Relaxed structures from a DFT study of Si on Y's site next to a vacancy of O in Y2O3 (Ia-3)

They can include metastable forms and reference structures, such as a clean host or a free molecule. Learned potentials proposed many of the starting structures, and made any amorphous part.

A periodic cell (O95SiY63, charge +3), relaxed in HSE06:
159
Lattice="0 -10.5872 -10.5872 10.5872 0 10.5872 -10.5872 -10.5872 0" pbc="T T T"
O -1.587 -11.853 -9.423
O -4.134 -14.293 -9.321
O -6.535 -17.226 -8.981
Y -4.942 -15.862 -7.926
Y -2.641 -13.231 -7.938
Y -0.349 -10.583 -7.94
Y -8.008 -18.442 -7.82
O -6.217 -19.975 -7.042
O -6.577 -14.748 -6.927
O -4.023 -11.757 -6.901
O 1.317 -9.416 -6.911
O -4.156 -17.492 -6.572
O -1.149 -12.189 -6.566
O -3.696 -14.628 -6.461
O -8.963 -17.156 -6.435
O -1.593 -9.319 -6.45
Y -5.293 -13.229 -5.648
Y -0.033 -7.953 -5.613
Y -2.633 -16.216 -5.276
Y -7.937 -15.508 -5.283
Y -2.65 -10.935 -5.299
Y 2.637 -10.346 -5.309
Y -5.221 -18.527 -4.941
Y -0.004 -13.231 -4.936
O -6.875 -17.173 -4.197
O -3.662 -19.883 -4.12
O -1.599 -14.618 -4.132
O 1.568 -11.85 -4.095
O -3.692 -9.319 -4.125
O -1.153 -17.477 -4.007
O -6.458 -14.282 -4.026
O -4.15 -12.195 -4.026
O 1.151 -9 -4.036
O -1.166 -6.882 -4.032
O 4.044 -9.432 -3.829
O -4.031 -17.068 -3.698
O -9.318 -14.702 -3.692
O 1.275 -14.728 -3.685
O -1.283 -11.748 -3.693
Y -5.65 -15.901 -2.656
Y -7.936 -13.248 -2.662
Y -2.626 -13.234 -2.673
Y -4.94 -10.586 -2.662
Y 5.634 -10.582 -2.655
Y 2.635 -7.954 -2.679
Y -2.628 -7.931 -2.671
Y -0.344 -5.284 -2.654
Y -2.621 -18.527 -2.619
Y -0.327 -15.881 -2.631
Y 2.642 -13.237 -2.637
Y 0.342 -10.592 -2.64
O -1.217 -20.002 -1.575
O 1.29 -17.046 -1.56
O -4.039 -14.706 -1.607
O 4.022 -11.732 -1.619
O -1.284 -9.441 -1.589
O 1.27 -6.462 -1.625
O -6.553 -11.765 -1.527
O -1.169 -14.283 -1.266
O -9.397 -12.175 -1.251
O 1.158 -12.2 -1.258
O 6.461 -8.985 -1.277
O 4.129 -6.907 -1.297
O -1.146 -3.662 -1.279
O -3.67 -11.863 -1.187
O 6.899 -11.845 -1.182
O 1.604 -9.313 -1.171
O -4.112 -8.99 -1.241
O -1.607 -6.555 -1.168
O -1.589 -17.147 -1.129
O -6.881 -14.595 -1.144
O 3.695 -14.62 -1.139
Y -5.219 -13.25 -0.413
Y -0.006 -7.936 -0.351
Y 0.004 -18.524 -0.307
Y 5.295 -13.223 -0.347
Y 2.657 -16.236 0.011
Y -2.652 -15.545 -0.006
Y -7.993 -11.008 -0.037
Y 2.643 -10.929 0
Y -2.637 -10.265 -0.034
Y 7.94 -10.241 0.007
Y 2.648 -5.647 -0.002
Y -2.616 -4.912 -0.021
Y -0.002 -13.23 0.339
Y 5.286 -7.945 0.342
Y -5.136 -7.807 0.286
Y 0.002 -2.663 0.364
O -1.625 -11.849 1.147
O -3.641 -6.57 1.145
O 1.581 -14.637 1.161
O 3.685 -9.321 1.164
O 6.89 -6.549 1.159
O 1.636 -4.009 1.174
O 1.205 -17.524 1.337
O -4.212 -14.228 1.262
O 4.125 -12.196 1.267
O -1.252 -8.988 1.275
O 9.43 -8.973 1.286
O 1.146 -6.907 1.266
O -6.242 -11.309 1.532
O -1.321 -14.698 1.623
O 1.248 -11.747 1.612
O 6.564 -9.425 1.604
O 4.016 -6.465 1.595
O -1.255 -4.133 1.601
O 1.308 -1.163 1.603
O -4.292 -9.487 1.701
Y -2.687 -13.222 2.593
Y 2.639 -13.223 2.637
Y -0.364 -10.584 2.648
Y 4.945 -10.587 2.645
Si -5.318 -10.46 2.623
Y 2.646 -7.95 2.648
Y 0.354 -5.306 2.641
Y 5.615 -5.296 2.644
Y 0.31 -15.851 2.658
Y -2.619 -7.918 2.707
Y 7.927 -7.932 2.651
Y 2.591 -2.638 2.775
O -4.307 -11.455 3.501
O 1.251 -9.437 3.713
O -1.282 -6.462 3.695
O 9.318 -6.445 3.698
O 4.003 -4.155 3.671
O 1.135 -14.274 4.022
O -1.273 -12.173 4.012
O 4.131 -8.987 4.033
O 6.446 -6.869 4.029
O 1.147 -3.693 4.025
O 3.68 -11.868 4.139
O -1.617 -9.304 4.142
O 1.595 -6.569 4.144
O 6.882 -3.944 4.112
O 3.496 -1.489 4.36
Y 0.016 -7.94 4.976
Y 5.215 -2.643 4.967
Y -2.665 -10.895 5.305
Y 2.652 -10.246 5.297
Y 7.928 -5.603 5.283
Y 2.644 -4.965 5.309
Y -0.02 -13.219 5.624
Y 5.297 -7.936 5.638
O 8.986 -4 6.445
O 1.595 -11.857 6.465
O 3.689 -6.573 6.476
O 6.459 -1.573 6.504
O 1.164 -8.979 6.622
O 4.146 -3.708 6.574
O -1.272 -11.695 6.883
O 4.024 -9.439 6.92
O 6.571 -6.447 6.897
Y 0.339 -10.593 7.932
Y 4.965 -5.28 7.937
Y 7.935 -2.633 7.926
Y 2.675 -7.934 7.951
O 6.576 -4.118 8.974
O 4.175 -6.9 9.345
O 1.746 -9.292 9.6

A periodic cell (O95SiY63, charge +2, net moment 1 μB), relaxed in HSE06:
159
Lattice="0 -10.5872 -10.5872 10.5872 0 10.5872 -10.5872 -10.5872 0" pbc="T T T"
O -1.579 -11.853 -9.427
O -4.132 -14.292 -9.323
O -6.552 -17.13 -8.97
Y -7.978 -18.509 -7.924
Y -4.951 -15.868 -7.939
Y -2.639 -13.232 -7.943
Y -0.336 -10.584 -7.943
O -6.205 -20.054 -7.047
O -6.571 -14.73 -6.912
O -4.023 -11.753 -6.901
O 1.319 -9.426 -6.9
O -4.171 -17.497 -6.569
O -1.149 -12.188 -6.569
O -8.939 -17.173 -6.469
O -3.693 -14.622 -6.46
O -1.584 -9.32 -6.452
Y -5.295 -13.229 -5.645
Y 0.001 -7.95 -5.627
Y -2.641 -16.216 -5.286
Y -7.936 -15.52 -5.289
Y -2.649 -10.931 -5.298
Y 2.645 -10.347 -5.317
Y -5.228 -18.524 -4.935
Y -0.002 -13.23 -4.943
O -6.877 -17.171 -4.18
O -3.669 -19.886 -4.123
O -1.605 -14.616 -4.137
O 1.561 -11.845 -4.094
O -3.692 -9.318 -4.122
O -1.162 -17.478 -4.018
O -6.459 -14.277 -4.018
O -4.152 -12.189 -4.022
O 1.159 -8.997 -4.031
O -1.156 -6.89 -4.03
O 4.044 -9.432 -3.824
O -4.039 -17.062 -3.7
O -9.314 -14.702 -3.683
O 1.271 -14.725 -3.692
O -1.285 -11.747 -3.693
Y -2.638 -13.233 -2.668
Y 5.634 -10.587 -2.656
Y 2.639 -7.953 -2.674
Y -2.634 -7.931 -2.66
Y -2.631 -18.527 -2.623
Y -5.651 -15.883 -2.646
Y -0.335 -15.881 -2.64
Y -7.94 -13.228 -2.636
Y 2.641 -13.236 -2.645
Y -4.949 -10.58 -2.65
Y 0.34 -10.59 -2.642
Y -0.34 -5.287 -2.649
O -1.26 -20.008 -1.591
O 1.281 -17.044 -1.579
O -4.044 -14.696 -1.594
O 4.02 -11.731 -1.621
O -1.285 -9.44 -1.587
O 1.274 -6.464 -1.619
O -6.554 -11.742 -1.501
O -1.169 -14.282 -1.269
O 1.157 -12.2 -1.259
O 6.447 -8.987 -1.278
O 4.131 -6.901 -1.29
O -1.147 -3.671 -1.271
O -9.392 -12.162 -1.243
O -3.675 -11.862 -1.179
O 6.895 -11.85 -1.179
O 1.604 -9.315 -1.167
O -4.118 -8.984 -1.239
O -1.6 -6.559 -1.163
O -1.598 -17.146 -1.143
O -6.878 -14.585 -1.128
O 3.69 -14.611 -1.147
Y -5.234 -13.222 -0.366
Y 0.002 -18.532 -0.329
Y 5.294 -13.23 -0.349
Y -0.006 -7.94 -0.347
Y 2.649 -16.23 0.004
Y -2.652 -15.542 -0.006
Y -7.953 -10.896 0
Y 2.641 -10.933 0.001
Y -2.651 -10.262 -0.025
Y 7.939 -10.244 0.004
Y 2.65 -5.643 0.002
Y -2.629 -4.937 -0.009
Y -0.003 -13.233 0.341
Y -5.249 -7.875 0.293
Y 5.288 -7.946 0.344
Y 0.023 -2.648 0.354
O -1.626 -11.854 1.149
O 1.585 -14.626 1.16
O 3.684 -9.322 1.162
O -3.678 -6.603 1.153
O 6.896 -6.558 1.157
O 1.636 -4.01 1.175
O 1.181 -17.509 1.307
O -4.191 -14.249 1.268
O 4.126 -12.196 1.266
O -1.253 -8.988 1.275
O 9.432 -8.981 1.279
O 1.147 -6.905 1.266
O -1.31 -14.704 1.621
O 1.248 -11.746 1.612
O -6.183 -11.535 1.578
O 6.565 -9.427 1.605
O 4.02 -6.466 1.598
O -1.259 -4.133 1.599
O 1.331 -1.149 1.601
O -4.277 -9.576 1.694
Y -2.678 -13.234 2.601
Y 2.64 -13.226 2.642
Y -0.37 -10.586 2.646
Y 4.944 -10.587 2.645
Si -5.313 -10.543 2.612
Y 2.643 -7.947 2.647
Y 7.94 -7.939 2.649
Y 0.352 -5.295 2.638
Y 5.627 -5.305 2.648
Y 0.332 -15.87 2.655
Y -2.649 -7.927 2.693
Y 2.629 -2.622 2.751
O -4.285 -11.503 3.529
O 1.249 -9.434 3.694
O -1.297 -6.466 3.68
O 9.327 -6.449 3.695
O 4.016 -4.165 3.668
O 1.141 -14.277 4.026
O -1.262 -12.179 4.015
O 4.129 -8.983 4.029
O 6.456 -6.882 4.028
O 1.154 -3.685 4.016
O 3.681 -11.862 4.134
O -1.626 -9.311 4.138
O 1.589 -6.565 4.138
O 6.893 -3.961 4.118
O 3.487 -1.518 4.393
Y 0.004 -7.941 4.96
Y 5.225 -2.655 4.971
Y -2.666 -10.905 5.306
Y 2.645 -10.241 5.293
Y 7.941 -5.617 5.286
Y 2.643 -4.96 5.299
Y -0.014 -13.222 5.633
Y 5.296 -7.937 5.639
O 8.989 -4.009 6.45
O 1.6 -11.855 6.465
O 3.688 -6.574 6.463
O 6.457 -1.582 6.514
O 1.162 -8.975 6.581
O 4.144 -3.714 6.576
O -1.281 -11.713 6.88
O 4.022 -9.441 6.912
O 6.573 -6.449 6.895
Y 0.345 -10.583 7.941
Y 2.659 -7.942 7.947
Y 4.963 -5.287 7.938
Y 7.942 -2.64 7.934
O 6.575 -4.125 8.978
O 4.162 -6.885 9.328
O 1.617 -9.33 9.456

A periodic cell (O95SiY63, charge +1), relaxed in HSE06:
159
Lattice="0 -10.5872 -10.5872 10.5872 0 10.5872 -10.5872 -10.5872 0" pbc="T T T"
O -1.562 -11.852 -9.428
O -4.121 -14.27 -9.321
O -6.561 -17.002 -8.958
Y -7.927 -18.561 -8.024
Y -4.944 -15.858 -7.944
Y -2.629 -13.228 -7.942
Y -0.319 -10.583 -7.941
O -6.562 -14.706 -6.895
O -4.015 -11.742 -6.899
O 1.337 -9.433 -6.904
O -6.086 -20.013 -6.849
O -4.159 -17.472 -6.562
O -1.137 -12.183 -6.568
O -8.955 -17.159 -6.471
O -1.574 -9.321 -6.458
O -3.679 -14.6 -6.449
Y -5.295 -13.226 -5.64
Y 0.03 -7.942 -5.642
Y -2.648 -16.218 -5.289
Y -7.937 -15.532 -5.305
Y -2.644 -10.924 -5.298
Y 2.668 -10.334 -5.323
Y -5.245 -18.569 -4.981
Y 0.001 -13.225 -4.937
O -6.879 -17.185 -4.187
O -3.675 -19.895 -4.12
O -1.599 -14.612 -4.137
O 1.562 -11.84 -4.092
O -3.692 -9.321 -4.115
O -1.164 -17.479 -4.019
O -6.456 -14.276 -4.014
O -4.146 -12.185 -4.016
O 1.165 -8.996 -4.032
O -1.159 -6.903 -4.03
O 4.039 -9.44 -3.782
O -4.04 -17.068 -3.709
O -9.314 -14.711 -3.684
O 1.272 -14.722 -3.692
O -1.281 -11.745 -3.695
Y -5.654 -15.907 -2.674
Y -2.627 -13.23 -2.673
Y 2.645 -7.96 -2.676
Y -0.342 -5.297 -2.65
Y -2.648 -18.525 -2.633
Y -0.339 -15.881 -2.646
Y -7.952 -13.228 -2.632
Y 2.646 -13.23 -2.649
Y -4.948 -10.583 -2.634
Y 0.342 -10.585 -2.643
Y 5.637 -10.591 -2.65
Y -2.644 -7.937 -2.643
O -1.286 -20.012 -1.605
O 1.271 -17.04 -1.599
O -4.031 -14.72 -1.617
O 4.022 -11.733 -1.614
O -1.293 -9.447 -1.58
O 1.273 -6.468 -1.617
O -6.545 -11.748 -1.467
O -1.166 -14.281 -1.268
O -9.43 -12.172 -1.277
O 1.157 -12.198 -1.26
O 6.445 -8.989 -1.272
O 4.132 -6.909 -1.29
O -1.15 -3.688 -1.27
O -1.605 -17.145 -1.152
O 3.688 -14.6 -1.153
O -3.664 -11.874 -1.178
O 6.9 -11.857 -1.17
O 1.602 -9.319 -1.165
O -4.136 -8.998 -1.223
O -1.599 -6.567 -1.161
O -6.88 -14.607 -1.149
Y -5.216 -13.277 -0.417
Y -0.004 -18.526 -0.348
Y 5.295 -13.232 -0.347
Y -0.01 -7.949 -0.347
Y 2.646 -16.219 0.002
Y -2.639 -15.546 -0.001
Y 2.641 -10.936 0.002
Y -7.97 -10.813 -0.01
Y -2.672 -10.255 0.001
Y 7.945 -10.247 0.001
Y 2.649 -5.651 -0.003
Y -2.64 -4.952 0.002
Y -0.005 -13.229 0.347
Y -5.349 -7.925 0.335
Y 5.292 -7.948 0.344
Y 0.029 -2.649 0.339
O -7.108 -9.067 0.884
O 1.584 -14.611 1.159
O -1.627 -11.851 1.154
O 3.689 -9.322 1.16
O -3.684 -6.592 1.168
O 6.902 -6.56 1.158
O 1.628 -4.025 1.174
O 1.158 -17.49 1.281
O -4.191 -14.258 1.254
O 4.129 -12.194 1.267
O -1.24 -8.986 1.276
O 9.442 -8.986 1.273
O 1.15 -6.914 1.264
O -1.312 -14.701 1.622
O 1.25 -11.741 1.612
O 6.57 -9.428 1.605
O 4.023 -6.466 1.595
O -1.26 -4.135 1.6
O 1.356 -1.156 1.602
O -4.199 -9.539 1.789
Y -2.685 -13.222 2.605
Y 2.642 -13.228 2.646
Y -0.372 -10.583 2.649
Y 4.948 -10.588 2.646
Y 2.645 -7.948 2.647
Y 7.95 -7.943 2.648
Y 0.339 -5.312 2.633
Y 5.629 -5.306 2.648
Y 0.347 -15.884 2.653
Si -5.289 -10.543 2.675
Y -2.671 -7.927 2.684
Y 2.588 -2.657 2.777
O -4.208 -11.502 3.617
O 1.256 -9.434 3.682
O -1.293 -6.46 3.685
O 9.322 -6.451 3.69
O 4.009 -4.177 3.671
O 1.149 -14.271 4.024
O -1.246 -12.188 4.012
O 4.133 -8.982 4.029
O 6.456 -6.892 4.027
O 1.132 -3.707 4.022
O 3.688 -11.852 4.131
O -1.615 -9.312 4.146
O 1.594 -6.568 4.132
O 6.888 -3.971 4.113
O 3.463 -1.538 4.401
Y -0.001 -7.94 4.952
Y 5.228 -2.648 4.967
Y -2.665 -10.907 5.306
Y 2.643 -10.24 5.29
Y 7.943 -5.63 5.286
Y 2.645 -4.969 5.306
Y -0.014 -13.233 5.631
Y 5.296 -7.943 5.643
O 8.986 -4.024 6.449
O 1.602 -11.86 6.451
O 3.688 -6.579 6.451
O 6.45 -1.597 6.534
O 1.161 -8.977 6.552
O 4.143 -3.718 6.573
O -1.287 -11.74 6.878
O 4.021 -9.448 6.919
O 6.57 -6.455 6.896
Y 0.327 -10.585 7.921
Y 2.645 -7.939 7.943
Y 4.96 -5.292 7.944
Y 7.941 -2.651 7.936
O 6.571 -4.134 8.985
O 4.143 -6.872 9.308
O 1.546 -9.329 9.377

A periodic cell (O95SiY63, charge +3), relaxed in DD-r2SCAN (26.7% exact exchange):
159
Lattice="0 -10.5661 -10.5661 10.5661 0 10.5661 -10.5661 -10.5661 0" pbc="T T T"
O -1.582 -11.832 -9.403
O -4.125 -14.267 -9.302
O -6.52 -17.195 -8.96
Y -4.934 -15.835 -7.912
Y -2.636 -13.208 -7.921
Y -0.346 -10.564 -7.922
Y -7.986 -18.411 -7.802
O -6.197 -19.944 -7.027
O -6.564 -14.722 -6.913
O -4.015 -11.736 -6.887
O 1.316 -9.4 -6.897
O -4.149 -17.461 -6.561
O -1.146 -12.168 -6.552
O -8.946 -17.124 -6.421
O -3.689 -14.602 -6.448
O -1.59 -9.304 -6.436
Y -5.282 -13.206 -5.635
Y -0.031 -7.939 -5.6
Y -2.629 -16.185 -5.266
Y -7.922 -15.481 -5.271
Y -2.645 -10.915 -5.287
Y 2.632 -10.328 -5.298
Y -5.213 -18.497 -4.937
Y -0.003 -13.208 -4.927
O -6.862 -17.143 -4.189
O -3.656 -19.846 -4.112
O -1.597 -14.592 -4.122
O 1.566 -11.829 -4.086
O -3.684 -9.304 -4.116
O -1.152 -17.445 -3.999
O -6.445 -14.256 -4.016
O -4.142 -12.174 -4.017
O 1.151 -8.985 -4.028
O -1.162 -6.871 -4.023
O 4.036 -9.416 -3.819
O -4.024 -17.036 -3.691
O -9.299 -14.673 -3.682
O 1.272 -14.701 -3.677
O -1.28 -11.727 -3.684
Y -7.919 -13.222 -2.655
Y -2.623 -13.211 -2.665
Y -4.932 -10.568 -2.656
Y -2.622 -7.919 -2.664
Y 2.632 -7.94 -2.672
Y -2.617 -18.491 -2.614
Y -5.635 -15.87 -2.65
Y -0.326 -15.851 -2.625
Y 2.637 -13.213 -2.631
Y 0.339 -10.574 -2.633
Y 5.622 -10.563 -2.648
Y -0.341 -5.275 -2.647
O -1.215 -19.963 -1.571
O 1.287 -17.013 -1.556
O -4.033 -14.678 -1.6
O 4.014 -11.71 -1.615
O -1.281 -9.424 -1.585
O 1.268 -6.451 -1.621
O -6.539 -11.74 -1.52
O -1.168 -14.256 -1.261
O 1.156 -12.178 -1.254
O 6.448 -8.968 -1.273
O 4.121 -6.894 -1.293
O -1.142 -3.656 -1.274
O -9.377 -12.15 -1.245
O -3.664 -11.841 -1.181
O 6.886 -11.823 -1.178
O 1.602 -9.297 -1.168
O -4.104 -8.975 -1.238
O -1.604 -6.544 -1.164
O -1.587 -17.114 -1.126
O -6.867 -14.565 -1.138
O 3.689 -14.594 -1.135
Y -5.212 -13.221 -0.402
Y 0.004 -18.487 -0.303
Y 5.286 -13.198 -0.343
Y -0.005 -7.923 -0.347
Y 2.652 -16.203 0.013
Y -2.648 -15.516 -0.003
Y -7.974 -10.983 -0.032
Y 2.637 -10.908 0.001
Y -2.633 -10.249 -0.03
Y 7.925 -10.224 0.008
Y 2.643 -5.635 -0.001
Y -2.611 -4.907 -0.019
Y -0.003 -13.207 0.339
Y 5.276 -7.932 0.341
Y -5.128 -7.799 0.285
Y 0.003 -2.658 0.362
O -1.622 -11.827 1.148
O -3.635 -6.561 1.144
O 1.579 -14.61 1.161
O 3.678 -9.305 1.163
O 6.877 -6.538 1.159
O 1.636 -4 1.173
O 1.206 -17.493 1.335
O -4.203 -14.201 1.264
O 4.118 -12.174 1.266
O -1.248 -8.972 1.272
O 9.412 -8.957 1.286
O 1.144 -6.894 1.265
O -6.222 -11.294 1.536
O -1.317 -14.67 1.622
O 1.246 -11.725 1.61
O 6.551 -9.409 1.603
O 4.009 -6.453 1.594
O -1.252 -4.126 1.6
O 1.309 -1.16 1.602
O -4.282 -9.478 1.702
Y -2.682 -13.196 2.592
Y 2.633 -13.2 2.634
Y -0.36 -10.565 2.644
Y 4.937 -10.568 2.641
Si -5.302 -10.446 2.622
Y 2.641 -7.935 2.645
Y 7.912 -7.92 2.648
Y 0.353 -5.295 2.638
Y 5.604 -5.289 2.641
Y 0.309 -15.823 2.654
Y -2.616 -7.905 2.7
Y 2.594 -2.631 2.764
O -4.296 -11.435 3.495
O 1.249 -9.419 3.706
O -1.278 -6.451 3.688
O 9.3 -6.436 3.692
O 3.998 -4.148 3.664
O 1.134 -14.247 4.016
O -1.268 -12.152 4.007
O 4.123 -8.971 4.027
O 6.435 -6.859 4.023
O 1.149 -3.684 4.017
O 3.672 -11.847 4.132
O -1.615 -9.288 4.134
O 1.593 -6.557 4.137
O 6.87 -3.939 4.107
O 3.497 -1.484 4.348
Y 0.015 -7.925 4.968
Y 5.21 -2.639 4.96
Y -2.659 -10.875 5.295
Y 2.647 -10.228 5.289
Y 7.913 -5.592 5.275
Y 2.64 -4.957 5.298
Y -0.019 -13.193 5.613
Y 5.287 -7.922 5.627
O 8.968 -3.994 6.434
O 1.593 -11.833 6.455
O 3.682 -6.56 6.464
O 6.447 -1.572 6.493
O 1.162 -8.962 6.608
O 4.138 -3.701 6.563
O -1.269 -11.674 6.872
O 4.016 -9.421 6.909
O 6.558 -6.437 6.886
Y 0.338 -10.571 7.921
Y 2.668 -7.918 7.935
Y 4.957 -5.271 7.923
Y 7.921 -2.629 7.912
O 6.564 -4.112 8.957
O 4.166 -6.889 9.328
O 1.741 -9.274 9.58

A periodic cell (O95SiY63, charge +1), relaxed in DD-r2SCAN (26.7% exact exchange):
159
Lattice="0 -10.5661 -10.5661 10.5661 0 10.5661 -10.5661 -10.5661 0" pbc="T T T"
O -1.561 -11.829 -9.408
O -4.113 -14.241 -9.302
O -6.547 -16.968 -8.938
Y -7.908 -18.525 -8.002
Y -4.937 -15.825 -7.927
Y -2.625 -13.202 -7.925
Y -0.317 -10.562 -7.925
O -6.55 -14.676 -6.881
O -4.008 -11.719 -6.884
O 1.333 -9.415 -6.89
O -6.073 -19.983 -6.842
O -1.136 -12.159 -6.554
O -4.154 -17.439 -6.55
O -8.936 -17.126 -6.458
O -3.673 -14.571 -6.435
O -1.572 -9.303 -6.443
Y -5.285 -13.199 -5.626
Y 0.029 -7.926 -5.628
Y -2.645 -16.185 -5.277
Y -7.922 -15.503 -5.293
Y -2.64 -10.901 -5.286
Y 2.66 -10.315 -5.31
Y -5.238 -18.534 -4.975
Y 0 -13.2 -4.929
O -6.866 -17.152 -4.179
O -3.67 -19.856 -4.112
O -1.598 -14.584 -4.127
O 1.557 -11.816 -4.082
O -3.686 -9.303 -4.106
O -1.163 -17.445 -4.011
O -6.444 -14.247 -4.005
O -4.139 -12.162 -4.006
O 1.162 -8.979 -4.024
O -1.157 -6.891 -4.021
O 4.03 -9.421 -3.774
O -4.034 -17.036 -3.702
O -9.296 -14.682 -3.676
O 1.269 -14.693 -3.683
O -1.281 -11.722 -3.686
Y -5.641 -15.875 -2.667
Y -2.624 -13.205 -2.666
Y 2.639 -7.945 -2.669
Y -2.644 -18.488 -2.628
Y -0.338 -15.85 -2.639
Y -7.936 -13.201 -2.626
Y 2.64 -13.204 -2.643
Y -4.942 -10.563 -2.628
Y 0.337 -10.565 -2.636
Y 5.623 -10.57 -2.644
Y -2.641 -7.922 -2.636
Y -0.34 -5.287 -2.644
O -1.285 -19.972 -1.602
O 1.267 -17.007 -1.594
O -4.025 -14.691 -1.613
O 4.012 -11.71 -1.61
O -1.293 -9.429 -1.575
O 1.27 -6.456 -1.613
O -6.534 -11.725 -1.467
O -1.165 -14.253 -1.264
O 1.153 -12.175 -1.256
O -9.411 -12.148 -1.272
O 6.43 -8.971 -1.269
O 4.123 -6.895 -1.286
O -1.148 -3.68 -1.267
O -3.659 -11.851 -1.174
O 6.885 -11.833 -1.167
O 1.598 -9.301 -1.161
O -4.129 -8.98 -1.219
O -1.597 -6.554 -1.158
O -1.604 -17.111 -1.149
O -6.868 -14.578 -1.144
O 3.679 -14.572 -1.15
Y -5.21 -13.248 -0.411
Y -0.004 -18.49 -0.344
Y 5.283 -13.206 -0.344
Y -0.012 -7.934 -0.342
Y 2.64 -16.186 0.004
Y -2.636 -15.517 0.001
Y 2.634 -10.913 0.003
Y -7.955 -10.79 -0.009
Y -2.671 -10.236 0.004
Y 7.928 -10.229 0.002
Y 2.643 -5.638 -0.002
Y -2.635 -4.944 0.003
Y -0.007 -13.203 0.346
Y -5.338 -7.908 0.335
Y 5.28 -7.933 0.343
Y 0.028 -2.644 0.338
O -7.097 -9.045 0.88
O 1.58 -14.582 1.157
O -1.627 -11.827 1.154
O 3.679 -9.304 1.159
O -3.677 -6.58 1.166
O 6.888 -6.549 1.157
O 1.626 -4.016 1.173
O 1.156 -17.457 1.28
O -4.182 -14.233 1.253
O 4.12 -12.171 1.266
O -1.239 -8.968 1.274
O 9.421 -8.969 1.272
O 1.147 -6.9 1.262
O -1.31 -14.672 1.621
O 1.246 -11.718 1.61
O 6.555 -9.41 1.603
O 4.015 -6.454 1.593
O -1.257 -4.126 1.597
O 1.35 -1.154 1.601
O -4.195 -9.523 1.79
Y 0.343 -15.852 2.648
Y -2.683 -13.194 2.602
Y 2.636 -13.203 2.641
Y -0.37 -10.562 2.645
Y 4.938 -10.567 2.641
Y 2.639 -7.932 2.642
Y 7.933 -7.928 2.644
Y 0.335 -5.3 2.63
Y 5.616 -5.297 2.644
Si -5.273 -10.523 2.67
Y -2.667 -7.913 2.679
Y 2.584 -2.65 2.769
O -4.204 -11.475 3.609
O 1.251 -9.415 3.676
O -1.291 -6.448 3.679
O 9.303 -6.439 3.684
O 4.001 -4.168 3.664
O 1.146 -14.243 4.017
O -1.246 -12.165 4.006
O 4.124 -8.964 4.022
O 6.443 -6.879 4.02
O 1.13 -3.7 4.015
O 3.679 -11.829 4.124
O -1.614 -9.294 4.138
O 1.59 -6.555 4.125
O 6.874 -3.963 4.107
O 3.453 -1.537 4.397
Y -0.002 -7.924 4.945
Y 5.219 -2.643 4.96
Y -2.662 -10.885 5.297
Y 2.637 -10.221 5.281
Y 7.926 -5.617 5.277
Y 2.639 -4.96 5.296
Y -0.015 -13.207 5.618
Y 5.284 -7.927 5.631
O 1.598 -11.836 6.438
O 3.679 -6.566 6.439
O 8.967 -4.016 6.437
O 1.158 -8.959 6.54
O 6.436 -1.594 6.521
O 4.134 -3.71 6.561
O -1.285 -11.717 6.865
O 4.011 -9.429 6.906
O 6.556 -6.442 6.883
Y 0.323 -10.564 7.906
Y 2.639 -7.923 7.929
Y 4.95 -5.282 7.929
Y 7.924 -2.646 7.921
O 6.557 -4.126 8.968
O 4.134 -6.859 9.291
O 1.542 -9.31 9.358
